Relaxed structures from a DFT study of these cases:
- WF6 adsorbed on a full inhibitor layer of bis(dimethylamino)dimethylsilane (bound by SiMe2(NMe2)2 + H* → SiC4H12N* + C2H7N; 2.1 per nm²) on amorphous SiO2 with 4.1 OH per nm²
- the reaction O-H* + WF6 → O-WF5* + HF at a full inhibitor layer of bis(dimethylamino)dimethylsilane (bound by SiMe2(NMe2)2 + H* → SiC4H12N* + C2H7N; 2.1 per nm²) on amorphous SiO2 with 4.1 OH per nm²
- the reaction WF6 → WF5* + F* at a full inhibitor layer of bis(dimethylamino)dimethylsilane (bound by SiMe2(NMe2)2 + H* → SiC4H12N* + C2H7N; 2.1 per nm²) on amorphous SiO2 with 4.1 OH per nm²
- the reaction O-[C4H12NSi]* + WF6 → O-WF5* + [C4H12NSi]F at a full inhibitor layer of bis(dimethylamino)dimethylsilane (bound by SiMe2(NMe2)2 + H* → SiC4H12N* + C2H7N; 2.1 per nm²) on amorphous SiO2 with 4.1 OH per nm²
- WF6 adsorbed on a full inhibitor layer of bis(dimethylamino)dimethylsilane (bound by SiMe2(NMe2)2 + H* → SiC4H12N* + C2H7N; 2.1 per nm²), less one molecule per cell, on amorphous SiO2 with 4.1 OH per nm²
- the reaction O-H* + WF6 → O-WF5* + HF at a full inhibitor layer of bis(dimethylamino)dimethylsilane (bound by SiMe2(NMe2)2 + H* → SiC4H12N* + C2H7N; 2.1 per nm²), less one molecule per cell, on amorphous SiO2 with 4.1 OH per nm²
- the reaction WF6 → WF5* + F* at a full inhibitor layer of bis(dimethylamino)dimethylsilane (bound by SiMe2(NMe2)2 + H* → SiC4H12N* + C2H7N; 2.1 per nm²), less one molecule per cell, on amorphous SiO2 with 4.1 OH per nm²
- the reaction O-[C4H12NSi]* + WF6 → O-WF5* + [C4H12NSi]F at a full inhibitor layer of bis(dimethylamino)dimethylsilane (bound by SiMe2(NMe2)2 + H* → SiC4H12N* + C2H7N; 2.1 per nm²), less one molecule per cell, on amorphous SiO2 with 4.1 OH per nm²

They can include metastable forms and reference structures, such as a clean host or a free molecule. Learned potentials proposed many of the starting structures, and made any amorphous part.

A slab (C8F6H34N2O60Si31W), relaxed in r2SCAN+rVV10 with the first 34 atoms held:
142
Lattice="12.0481 0 0 -0.1842 12.0409 0 0 0 27.5" pbc="T T F"
H 6.495 8.504 6
H 1.397 2.37 6.221
H 5.891 4.253 6.189
H 11.44 11.547 6.235
O 0.269 11.591 6.618
O 0.771 2.226 6.933
O 8.161 3.645 7.092
H 10.633 4.226 7.212
Si 6.606 3.958 7.436
Si 6.571 8.685 7.449
Si 0.771 0.764 7.654
O 7.192 10.182 7.743
H 2.94 4.14 7.884
Si 9.444 3.98 8.027
O 5.941 2.668 8.148
O 7.549 7.546 8.092
O 5.076 8.57 8.086
O 2.237 0.405 8.21
O 6.488 5.182 8.481
O 9.145 0.083 8.704
O 11.695 0.874 8.784
O 9.067 5.368 8.81
O 3.884 10.753 8.875
O 9.703 2.679 8.951
Si 7.654 6.183 8.968
Si 7.948 10.878 9
Si 3.326 0.06 9.347
Si 10.2 1.178 9.301
Si 4.285 9.267 9.312
O 8.806 9.659 9.647
O 2.968 8.441 9.835
O 6.863 11.426 10.101
O 5.329 9.28 10.562
O 2.308 11.819 10.685
Si 3.02 4.295 9.33
O 3.016 5.89 9.47
O 4.473 1.164 9.661
Si 5.365 2.514 9.662
O 4.39 3.747 9.992
O 1.813 3.583 10.144
O 7.318 6.454 10.525
Si 2.848 7.024 10.577
O 6.558 2.631 10.77
O 10.342 1.079 10.899
Si 9.186 9.485 11.224
O 1.401 6.797 11.275
O 11.742 3.259 11.535
O 10.658 10.031 11.518
O 4.129 7.037 11.586
Si 1.312 3.307 11.662
O 9.008 7.972 11.737
Si 7.086 11.493 11.708
O 9.065 3.163 11.835
Si 10.488 2.326 11.92
Si 4.967 8.404 11.921
O 7.965 0.86 12.024
Si 7.6 2.424 11.991
Si 7.667 7.089 11.965
Si 2.002 0.281 12.14
O 8.142 10.349 12.109
O 1.968 1.918 12.216
O 0.314 11.814 12.353
O 6.403 7.963 12.517
O 1.705 4.579 12.623
Si 1.164 6.12 12.736
O 5.839 11.365 12.727
Si 11.406 10.616 12.828
O 3.994 9.258 12.879
O 7.972 5.971 13.07
O 11.702 6.115 13.337
O 2.734 11.603 13.267
O 10.767 1.82 13.409
O 0.222 9.36 13.368
O 7.058 2.789 13.468
H 9.296 3.852 13.583
O 1.929 7.177 13.723
H 5.03 5.542 13.761
O 10.355 11.265 13.895
Si 3.362 10.277 13.974
Si 1.132 8.465 14.37
H 7.974 10.409 14.43
Si 5.93 11.35 14.388
Si 10.291 0.731 14.519
O 9.287 4.202 14.484
Si 8.566 5.657 14.546
H 4.822 4.062 14.693
C 4.743 5.149 14.74
O 8.722 1.043 14.765
Si 7.355 1.92 14.847
O 6.178 0.818 14.936
H 1.014 2.599 14.91
H 3.697 5.422 14.894
Si 11.315 6.428 14.916
O 2.278 9.477 14.891
O 7.132 10.403 14.896
O 4.546 10.744 14.947
O 9.725 6.721 14.971
H 2.383 3.68 15.186
H 5.962 8.208 15.194
O 0.085 7.771 15.401
C 1.614 3.087 15.682
O 7.422 5.623 15.667
O 11.729 5.193 15.835
O 11.157 0.844 15.855
F 9.586 9.389 15.958
H 7.48 3.76 16.112
Si 5.806 5.909 16.055
C 5.597 7.743 16.111
H 2.117 2.3 16.249
O 7.239 2.825 16.163
H 4.541 7.999 16.223
H 11.165 1.715 16.357
Si 0.516 4.125 16.753
H 6.139 8.211 16.935
H 4.184 3.695 16.966
H 9.71 4.265 17.092
F 11.636 10.089 17.38
N 11.377 3.039 17.462
N 5.525 5.19 17.578
H 2.216 5.705 17.61
C 4.819 3.947 17.816
F 10.508 7.762 17.811
W 9.934 9.513 17.753
F 9.294 11.235 17.775
C 10.084 3.598 17.866
H 9.357 2.792 17.999
H 5.506 3.109 17.981
C 1.413 5.106 18.049
F 8.24 8.903 18.149
H 0.826 1.753 18.217
C 11.912 2.171 18.517
H 0.72 5.791 18.545
H 6.876 6.516 18.5
H 11.228 1.335 18.688
H 4.177 4.045 18.7
C 6.353 5.579 18.704
H 10.156 4.158 18.809
H 1.863 4.468 18.812
H 7.11 4.814 18.932
H -0.006 2.707 19.466
H 5.745 5.723 19.606
F 10.302 9.668 19.553

A slab (C8F6H34N2O60Si31W), relaxed in r2SCAN+rVV10 with the first 34 atoms held:
142
Lattice="12.0481 0 0 -0.1842 12.0409 0 0 0 27.5" pbc="T T F"
H 6.495 8.504 6
H 1.397 2.37 6.221
H 5.891 4.253 6.189
H 11.44 11.547 6.235
O 0.269 11.591 6.618
O 0.771 2.226 6.933
O 8.161 3.645 7.092
H 10.633 4.226 7.212
Si 6.606 3.958 7.436
Si 6.571 8.685 7.449
Si 0.771 0.764 7.654
O 7.192 10.182 7.743
H 2.94 4.14 7.884
Si 9.444 3.98 8.027
O 5.941 2.668 8.148
O 7.549 7.546 8.092
O 5.076 8.57 8.086
O 2.237 0.405 8.21
O 6.488 5.182 8.481
O 9.145 0.083 8.704
O 11.695 0.874 8.784
O 9.067 5.368 8.81
O 3.884 10.753 8.875
O 9.703 2.679 8.951
Si 7.654 6.183 8.968
Si 7.948 10.878 9
Si 3.326 0.06 9.347
Si 10.2 1.178 9.301
Si 4.285 9.267 9.312
O 8.806 9.659 9.647
O 2.968 8.441 9.835
O 6.863 11.426 10.101
O 5.329 9.28 10.562
O 2.308 11.819 10.685
Si 3.021 4.296 9.331
O 3.013 5.891 9.469
O 4.472 1.164 9.661
Si 5.365 2.513 9.663
O 4.391 3.747 9.991
O 1.814 3.586 10.149
O 7.316 6.458 10.522
Si 2.85 7.024 10.578
O 6.556 2.62 10.773
O 10.34 1.078 10.899
Si 9.192 9.486 11.223
O 1.405 6.797 11.282
O 11.739 3.26 11.532
O 10.66 10.04 11.526
O 4.133 7.033 11.585
Si 1.309 3.309 11.665
O 9.013 7.971 11.731
Si 7.09 11.487 11.707
O 9.06 3.162 11.829
Si 10.483 2.327 11.917
Si 4.969 8.401 11.919
O 7.963 0.854 12.04
Si 7.598 2.419 11.995
Si 7.667 7.093 11.962
Si 2.007 0.283 12.143
O 8.148 10.347 12.107
O 1.966 1.92 12.219
O 0.321 11.814 12.372
O 6.407 7.971 12.515
O 1.698 4.579 12.631
Si 1.167 6.124 12.745
O 5.845 11.341 12.725
Si 11.402 10.622 12.842
O 3.982 9.256 12.864
O 7.975 5.973 13.062
O 11.707 6.125 13.35
O 2.755 11.612 13.265
O 10.756 1.822 13.405
O 0.219 9.359 13.37
O 7.06 2.784 13.473
H 9.3 3.867 13.585
O 1.933 7.182 13.729
O 10.348 11.269 13.913
Si 3.368 10.276 13.964
Si 1.135 8.473 14.373
H 7.995 10.387 14.437
Si 5.953 11.316 14.381
Si 10.306 0.745 14.536
O 9.289 4.223 14.484
Si 8.575 5.68 14.537
O 8.744 1.077 14.824
O 6.207 0.782 14.926
Si 7.351 1.924 14.857
Si 11.307 6.461 14.919
O 9.72 6.77 14.946
O 2.278 9.493 14.888
O 7.142 10.346 14.884
O 4.568 10.707 14.942
H 1.489 2.774 15.151
H 4.575 6.491 15.204
H 5.473 8.01 15.184
H 2.501 4.208 15.351
O 0.094 7.788 15.414
O 7.429 5.643 15.656
O 11.223 0.866 15.835
C 5.083 7.224 15.836
C 1.9 3.47 15.887
O 11.682 5.228 15.861
H 7.271 3.813 16.046
O 7.171 2.853 16.151
H 11.306 1.745 16.315
H 2.579 2.909 16.534
H 4.346 7.686 16.496
F 2.9 0.132 16.568
H 7.861 8.543 16.737
Si 0.541 4.287 16.846
Si 6.51 6.501 16.774
H 9.715 4.046 17.031
H 4.087 5.069 17.128
N 11.513 3.035 17.439
H 4.987 3.587 17.505
C 7.627 7.793 17.496
F 5.152 11.9 17.584
F 3.459 9.919 17.701
C 10.15 3.422 17.81
C 4.771 4.61 17.841
H 1.792 6.168 17.848
H 9.525 2.53 17.907
H 8.573 7.379 17.851
N 5.978 5.404 17.97
H 1.092 1.939 18.209
C 1.164 5.359 18.23
W 3.435 11.688 18.187
H 7.143 8.305 18.331
C 0.066 2.19 18.478
H 11.557 1.254 18.568
F 3.579 1.427 18.685
H 7.183 3.832 18.726
H 10.119 3.964 18.766
H 4.255 4.543 18.807
H 0.329 5.818 18.765
F 1.734 11.474 18.865
H 1.757 4.793 18.951
C 6.888 4.864 18.965
H 7.792 5.471 19.03
H 0.075 2.685 19.458
F 4.097 11.257 19.851
H 6.417 4.858 19.955

A slab (C8F6H34N2O60Si31W), relaxed in r2SCAN+rVV10 with the first 34 atoms held:
142
Lattice="12.0481 0 0 -0.1842 12.0409 0 0 0 27.5" pbc="T T F"
H 6.495 8.504 6
H 1.397 2.37 6.221
H 5.891 4.253 6.189
H 11.44 11.547 6.235
O 0.269 11.591 6.618
O 0.771 2.226 6.933
O 8.161 3.645 7.092
H 10.633 4.226 7.212
Si 6.606 3.958 7.436
Si 6.571 8.685 7.449
Si 0.771 0.764 7.654
O 7.192 10.182 7.743
H 2.94 4.14 7.884
Si 9.444 3.98 8.027
O 5.941 2.668 8.148
O 7.549 7.546 8.092
O 5.076 8.57 8.086
O 2.237 0.405 8.21
O 6.488 5.182 8.481
O 9.145 0.083 8.704
O 11.695 0.874 8.784
O 9.067 5.368 8.81
O 3.884 10.753 8.875
O 9.703 2.679 8.951
Si 7.654 6.183 8.968
Si 7.948 10.878 9
Si 3.326 0.06 9.347
Si 10.2 1.178 9.301
Si 4.285 9.267 9.312
O 8.806 9.659 9.647
O 2.968 8.441 9.835
O 6.863 11.426 10.101
O 5.329 9.28 10.562
O 2.308 11.819 10.685
Si 3.025 4.293 9.329
O 3.026 5.889 9.462
O 4.473 1.162 9.661
Si 5.368 2.511 9.663
O 4.393 3.744 9.993
O 1.815 3.584 10.144
O 7.315 6.458 10.521
Si 2.853 7.02 10.57
O 6.56 2.616 10.772
O 10.342 1.079 10.9
Si 9.185 9.486 11.225
O 1.402 6.785 11.26
O 11.74 3.259 11.53
O 10.649 10.048 11.535
O 4.13 7.033 11.584
Si 1.311 3.305 11.66
O 9.011 7.971 11.732
Si 7.085 11.49 11.709
O 9.06 3.16 11.837
Si 10.485 2.327 11.919
Si 4.969 8.399 11.919
O 7.97 0.852 12.038
Si 7.598 2.415 11.997
Si 7.666 7.091 11.961
Si 2.004 0.279 12.142
O 8.135 10.341 12.11
O 1.965 1.916 12.218
O 0.318 11.812 12.373
O 6.407 7.968 12.515
O 1.705 4.574 12.624
Si 1.167 6.117 12.724
O 5.841 11.361 12.731
O 3.991 9.259 12.868
Si 11.396 10.625 12.85
O 7.974 5.969 13.059
O 11.705 6.114 13.325
O 2.746 11.608 13.267
O 10.763 1.825 13.409
O 0.207 9.357 13.376
O 7.051 2.777 13.472
H 9.294 3.862 13.586
O 1.935 7.18 13.701
O 10.351 11.278 13.927
Si 3.369 10.275 13.967
Si 1.138 8.463 14.356
H 7.973 10.374 14.406
Si 5.943 11.326 14.39
Si 10.304 0.756 14.544
O 9.277 4.216 14.485
Si 8.572 5.677 14.534
O 8.742 1.087 14.825
Si 7.348 1.931 14.865
Si 11.311 6.437 14.897
O 9.727 6.759 14.937
O 2.279 9.479 14.879
O 7.134 10.348 14.879
O 4.557 10.723 14.949
O 6.211 0.784 14.954
H 1.46 2.767 15.134
H 4.562 6.491 15.242
H 5.47 8 15.157
H 2.521 4.157 15.373
O 0.11 7.752 15.397
O 7.427 5.652 15.654
O 11.687 5.198 15.828
C 5.087 7.238 15.842
O 11.208 0.89 15.854
C 1.889 3.43 15.89
H 7.275 3.828 16.043
O 7.174 2.869 16.153
H 11.275 1.769 16.336
H 2.54 2.831 16.529
H 4.365 7.725 16.502
F -0.157 10.268 16.472
H 7.86 8.578 16.698
Si 0.544 4.281 16.837
Si 6.524 6.529 16.774
H 9.725 4.111 17.056
H 4.126 5.065 17.139
N 11.5 3.059 17.464
C 7.662 7.822 17.462
H 5.036 3.61 17.584
C 10.149 3.486 17.839
H 1.814 6.176 17.779
H 8.623 7.407 17.769
F 1.604 8.831 17.764
C 4.805 4.643 17.879
H 9.503 2.611 17.952
N 6.003 5.454 17.993
F 11.11 8.366 18.103
H 1.034 1.886 18.224
C 1.174 5.39 18.189
W 0.144 9.849 18.228
H 7.214 8.327 18.32
F 1.235 11.319 18.404
C 0.038 2.22 18.515
H 11.467 1.331 18.662
H 0.34 5.879 18.7
F 10.742 10.864 18.729
H 7.249 3.926 18.776
H 10.141 4.041 18.788
H 4.276 4.613 18.84
H 1.755 4.845 18.935
C 6.914 4.948 19.003
H 7.795 5.587 19.082
H 0.109 2.748 19.476
H 6.427 4.93 19.986
F 0.45 9.445 20

A slab (C8H34N2O60Si31), relaxed in r2SCAN+rVV10 with the first 34 atoms held:
135
Lattice="12.0481 0 0 -0.1842 12.0409 0 0 0 27.5" pbc="T T F"
H 6.495 8.504 6
H 1.397 2.37 6.221
H 5.891 4.253 6.189
H 11.44 11.547 6.235
O 0.269 11.591 6.618
O 0.771 2.226 6.933
O 8.161 3.645 7.092
H 10.633 4.226 7.212
Si 6.606 3.958 7.436
Si 6.571 8.685 7.449
Si 0.771 0.764 7.654
O 7.192 10.182 7.743
H 2.94 4.14 7.884
Si 9.444 3.98 8.027
O 5.941 2.668 8.148
O 7.549 7.546 8.092
O 5.076 8.57 8.086
O 2.237 0.405 8.21
O 6.488 5.182 8.481
O 9.145 0.083 8.704
O 11.695 0.874 8.784
O 9.067 5.368 8.81
O 3.884 10.753 8.875
O 9.703 2.679 8.951
Si 7.654 6.183 8.968
Si 7.948 10.878 9
Si 3.326 0.06 9.347
Si 10.2 1.178 9.301
Si 4.285 9.267 9.312
O 8.806 9.659 9.647
O 2.968 8.441 9.835
O 6.863 11.426 10.101
O 5.329 9.28 10.562
O 2.308 11.819 10.685
Si 3.018 4.295 9.33
O 3.009 5.889 9.472
O 4.473 1.164 9.662
Si 5.365 2.515 9.663
O 4.388 3.748 9.991
O 1.811 3.581 10.144
O 7.318 6.455 10.525
Si 2.847 7.025 10.578
O 6.558 2.634 10.772
O 10.342 1.076 10.899
Si 9.186 9.486 11.224
O 1.401 6.802 11.282
O 11.742 3.254 11.54
O 10.658 10.032 11.522
O 4.129 7.036 11.585
Si 1.312 3.306 11.663
O 9.008 7.972 11.736
Si 7.086 11.493 11.707
O 9.069 3.159 11.839
Si 10.489 2.318 11.924
Si 4.967 8.404 11.92
O 7.964 0.86 12.022
Si 7.601 2.423 11.992
Si 7.666 7.09 11.965
Si 2.004 0.28 12.141
O 8.143 10.351 12.109
O 1.97 1.917 12.217
O 0.315 11.814 12.356
O 6.403 7.964 12.518
O 1.703 4.58 12.622
Si 1.164 6.121 12.742
O 5.838 11.366 12.725
Si 11.412 10.611 12.831
O 3.992 9.257 12.877
O 7.968 5.972 13.07
O 11.703 6.118 13.346
O 2.737 11.604 13.268
O 10.769 1.803 13.409
O 0.24 9.355 13.352
O 7.063 2.787 13.472
H 9.306 3.863 13.572
O 1.933 7.172 13.732
H 5.02 5.614 13.783
O 10.368 11.247 13.915
Si 3.365 10.277 13.973
Si 1.136 8.466 14.37
H 7.98 10.412 14.414
Si 5.936 11.343 14.385
Si 10.297 0.719 14.526
O 9.31 4.215 14.472
Si 8.572 5.662 14.542
H 4.813 4.11 14.676
O 8.725 1.027 14.759
Si 7.363 1.91 14.846
C 4.74 5.196 14.754
O 6.184 0.81 14.938
H 0.981 2.639 14.877
H 3.696 5.469 14.925
Si 11.308 6.449 14.919
O 2.282 9.479 14.893
O 7.139 10.392 14.882
O 4.553 10.737 14.946
O 9.717 6.743 14.966
H 2.363 3.704 15.152
H 5.999 8.221 15.274
O 0.083 7.787 15.402
C 1.594 3.112 15.648
O 7.431 5.603 15.666
O 11.156 0.855 15.864
O 11.712 5.222 15.857
H 7.485 3.756 16.101
Si 5.826 5.905 16.078
H 2.094 2.312 16.2
O 7.263 2.816 16.162
C 5.659 7.74 16.193
H 11.167 1.731 16.355
H 4.615 8.021 16.354
Si 0.515 4.143 16.744
H 4.162 3.7 16.935
H 6.247 8.173 17.005
H 9.708 4.267 17.103
N 11.386 3.057 17.466
N 5.546 5.14 17.581
H 2.237 5.708 17.587
C 4.812 3.907 17.784
H 5.482 3.049 17.913
C 10.092 3.604 17.875
H 9.372 2.793 18.011
C 1.443 5.104 18.035
H 0.854 1.789 18.213
C 11.935 2.191 18.517
H 6.946 6.392 18.529
H 0.767 5.783 18.56
H 11.265 1.344 18.685
H 4.184 3.989 18.679
C 6.393 5.469 18.711
H 10.161 4.164 18.818
H 1.91 4.453 18.776
H 7.125 4.673 18.911
H 0.012 2.726 19.467
H 5.797 5.608 19.621

A slab (C8F6H34N2O60Si31W), relaxed in r2SCAN+rVV10 with the first 34 atoms held:
142
Lattice="12.0481 0 0 -0.1842 12.0409 0 0 0 27.5" pbc="T T F"
H 6.495 8.504 6
H 1.397 2.37 6.221
H 5.891 4.253 6.189
H 11.44 11.547 6.235
O 0.269 11.591 6.618
O 0.771 2.226 6.933
O 8.161 3.645 7.092
H 10.633 4.226 7.212
Si 6.606 3.958 7.436
Si 6.571 8.685 7.449
Si 0.771 0.764 7.654
O 7.192 10.182 7.743
H 2.94 4.14 7.884
Si 9.444 3.98 8.027
O 5.941 2.668 8.148
O 7.549 7.546 8.092
O 5.076 8.57 8.086
O 2.237 0.405 8.21
O 6.488 5.182 8.481
O 9.145 0.083 8.704
O 11.695 0.874 8.784
O 9.067 5.368 8.81
O 3.884 10.753 8.875
O 9.703 2.679 8.951
Si 7.654 6.183 8.968
Si 7.948 10.878 9
Si 3.326 0.06 9.347
Si 10.2 1.178 9.301
Si 4.285 9.267 9.312
O 8.806 9.659 9.647
O 2.968 8.441 9.835
O 6.863 11.426 10.101
O 5.329 9.28 10.562
O 2.308 11.819 10.685
Si 3.011 4.303 9.336
O 3.003 5.896 9.492
O 4.477 1.165 9.665
Si 5.367 2.519 9.672
O 4.383 3.748 9.989
O 1.8 3.601 10.158
O 7.308 6.462 10.515
Si 2.841 7.032 10.6
O 6.541 2.648 10.816
O 10.328 1.083 10.902
Si 9.206 9.478 11.208
O 1.404 6.802 11.322
O 10.698 10.003 11.424
O 11.736 3.247 11.564
O 4.127 7.046 11.605
Si 1.307 3.318 11.678
O 9.014 7.97 11.729
Si 7.101 11.48 11.707
Si 10.485 2.31 11.944
O 9.068 3.162 11.891
Si 4.968 8.414 11.927
O 7.954 0.859 12.029
Si 7.601 2.423 12.026
Si 7.668 7.092 11.951
Si 2.011 0.302 12.134
O 8.184 10.36 12.103
O 1.984 1.935 12.217
O 0.315 11.842 12.309
O 6.414 7.976 12.509
O 1.682 4.578 12.654
Si 11.465 10.579 12.723
O 5.866 11.328 12.735
Si 1.151 6.121 12.785
O 3.974 9.292 12.846
O 7.999 5.941 13.018
O 0.347 9.348 13.191
O 2.74 11.636 13.266
O 10.761 1.773 13.428
O 11.687 6.124 13.389
O 7.124 2.746 13.549
H 9.255 3.913 13.733
O 1.923 7.164 13.779
O 10.386 11.159 13.798
Si 3.354 10.297 13.961
H 4.6 4.837 14.151
Si 1.142 8.504 14.328
H 7.937 10.244 14.398
Si 5.943 11.278 14.394
Si 10.344 0.593 14.472
H 4.462 7.123 14.519
O 9.229 4.341 14.604
Si 8.469 5.828 14.567
O 8.779 0.912 14.755
H 4.572 3.175 14.751
Si 7.427 1.794 14.859
Si 11.256 6.568 14.929
O 9.663 6.873 14.904
O 2.261 9.522 14.878
O 7.115 10.294 14.894
O 4.538 10.734 14.945
O 6.219 0.746 14.957
C 4.294 4.21 14.991
H 3.195 4.242 15.053
H 5.622 8.275 15.213
O -0.001 7.949 15.328
C 4.924 7.47 15.444
O 7.26 5.955 15.554
H 9.746 3.657 15.662
O 11.287 0.591 15.767
O 11.644 5.423 15.973
H 4.127 7.88 16.068
O 7.467 2.686 16.213
N 4.91 4.645 16.228
Si 5.795 6.103 16.338
F 10.036 3.044 16.438
H 11.097 1.23 16.459
H 2.548 5.987 16.619
H 1.119 2.992 16.736
H 4.939 2.742 17.144
C 4.6 3.769 17.337
C 1.88 6.241 17.448
H 1.651 7.308 17.387
H 3.518 3.725 17.509
F 8.48 4.532 17.528
Si 0.326 5.209 17.46
H 10.361 7.233 17.522
F 9.11 1.094 17.564
C 0.752 3.413 17.676
W 8.256 2.72 17.918
H 11.933 2.839 17.999
C 6.125 6.567 18.098
H 6.702 7.495 18.106
H 5.071 4.116 18.255
F 6.935 1.501 18.389
H 1.537 3.278 18.422
H 2.438 6.077 18.374
N 11.236 5.681 18.649
H 5.188 6.758 18.625
C 10.492 6.922 18.559
H 6.691 5.82 18.654
F 9.722 2.851 19.04
H 9.49 6.788 18.984
H 10.98 7.746 19.099
F 7.345 3.538 19.324
C 11.36 5.22 20.02
H 11.867 4.256 20.061
H 10.368 5.086 20.464
H 11.915 5.93 20.65

A slab (C8F5H33N2O60Si31W), relaxed in r2SCAN+rVV10 with the first 34 atoms held:
140
Lattice="12.0481 0 0 -0.1842 12.0409 0 0 0 27.5" pbc="T T F"
H 6.495 8.504 6
H 1.397 2.37 6.221
H 5.891 4.253 6.189
H 11.44 11.547 6.235
O 0.269 11.591 6.618
O 0.771 2.226 6.933
O 8.161 3.645 7.092
H 10.633 4.226 7.212
Si 6.606 3.958 7.436
Si 6.571 8.685 7.449
Si 0.771 0.764 7.654
O 7.192 10.182 7.743
H 2.94 4.14 7.884
Si 9.444 3.98 8.027
O 5.941 2.668 8.148
O 7.549 7.546 8.092
O 5.076 8.57 8.086
O 2.237 0.405 8.21
O 6.488 5.182 8.481
O 9.145 0.083 8.704
O 11.695 0.874 8.784
O 9.067 5.368 8.81
O 3.884 10.753 8.875
O 9.703 2.679 8.951
Si 7.654 6.183 8.968
Si 7.948 10.878 9
Si 3.326 0.06 9.347
Si 10.2 1.178 9.301
Si 4.285 9.267 9.312
O 8.806 9.659 9.647
O 2.968 8.441 9.835
O 6.863 11.426 10.101
O 5.329 9.28 10.562
O 2.308 11.819 10.685
Si 3.016 4.3 9.333
O 3.003 5.891 9.498
O 4.475 1.164 9.664
Si 5.366 2.517 9.668
O 4.387 3.749 9.992
O 1.807 3.581 10.14
O 7.313 6.456 10.521
Si 2.837 7.034 10.6
O 6.542 2.635 10.806
O 10.331 1.073 10.899
Si 9.192 9.47 11.214
O 1.394 6.81 11.31
O 10.679 10.001 11.45
O 11.734 3.252 11.531
O 4.118 7.051 11.611
Si 1.303 3.311 11.658
O 9.006 7.963 11.74
Si 7.099 11.488 11.707
O 9.068 3.162 11.844
Si 10.484 2.318 11.919
Si 4.968 8.417 11.928
O 7.966 0.86 12.04
Si 7.609 2.426 12.008
Si 7.662 7.079 11.968
Si 2.001 0.296 12.132
O 8.165 10.353 12.106
O 1.97 1.93 12.215
O 0.306 11.834 12.308
O 6.41 7.978 12.509
O 1.683 4.578 12.622
Si 11.448 10.583 12.743
O 5.859 11.36 12.737
Si 1.146 6.117 12.768
O 3.988 9.3 12.858
O 7.959 5.943 13.053
O 0.324 9.354 13.228
O 2.723 11.63 13.271
O 10.771 1.789 13.402
O 11.688 6.099 13.378
O 7.112 2.758 13.523
H 9.375 3.929 13.709
H 4.772 4.946 13.829
O 1.92 7.16 13.762
O 10.378 11.185 13.821
Si 3.353 10.299 13.968
H 4.552 3.245 14.249
Si 1.135 8.488 14.336
H 7.908 10.225 14.354
Si 5.942 11.312 14.394
Si 10.364 0.635 14.467
H 4.542 7.158 14.48
O 9.195 4.241 14.603
C 4.344 4.273 14.575
H 3.253 4.401 14.567
Si 8.492 5.714 14.58
O 8.813 0.977 14.806
Si 7.449 1.841 14.836
Si 11.261 6.513 14.927
O 9.669 6.796 14.92
O 2.267 9.503 14.882
O 7.117 10.331 14.892
O 4.533 10.773 14.947
O 6.251 0.778 14.969
O 0.003 7.902 15.332
H 5.726 8.219 15.272
C 5 7.42 15.435
O 7.32 5.833 15.638
O 11.326 0.646 15.753
N 4.889 4.523 15.895
O 11.703 5.372 15.957
H 4.202 7.812 16.07
O 7.464 2.71 16.236
Si 5.78 5.946 16.245
H 11.255 1.392 16.357
H 2.58 5.925 16.625
H 4.744 2.558 16.665
H 1.044 2.906 16.759
H 3.294 3.548 16.847
C 4.389 3.577 16.87
F 9.961 2.671 17.01
Si 0.353 5.166 17.448
H 1.697 7.254 17.391
C 1.915 6.185 17.454
H 10.536 7.301 17.523
C 0.765 3.369 17.71
F 8.238 0.878 17.919
W 8.31 2.729 17.875
H 4.698 3.849 17.877
F 8.471 4.559 17.954
H 11.974 2.816 18.13
C 5.902 6.215 18.076
H 6.585 7.049 18.259
H 1.613 3.252 18.387
H 2.467 6.014 18.383
H 4.924 6.496 18.474
C 10.577 6.933 18.548
H 6.268 5.363 18.645
N 11.251 5.651 18.627
F 6.751 2.842 18.852
H 9.544 6.837 18.902
H 11.072 7.701 19.161
F 9.286 2.588 19.451
H 11.748 4.155 20.019
C 11.267 5.132 19.98
H 10.243 5.012 20.352
H 11.794 5.802 20.674
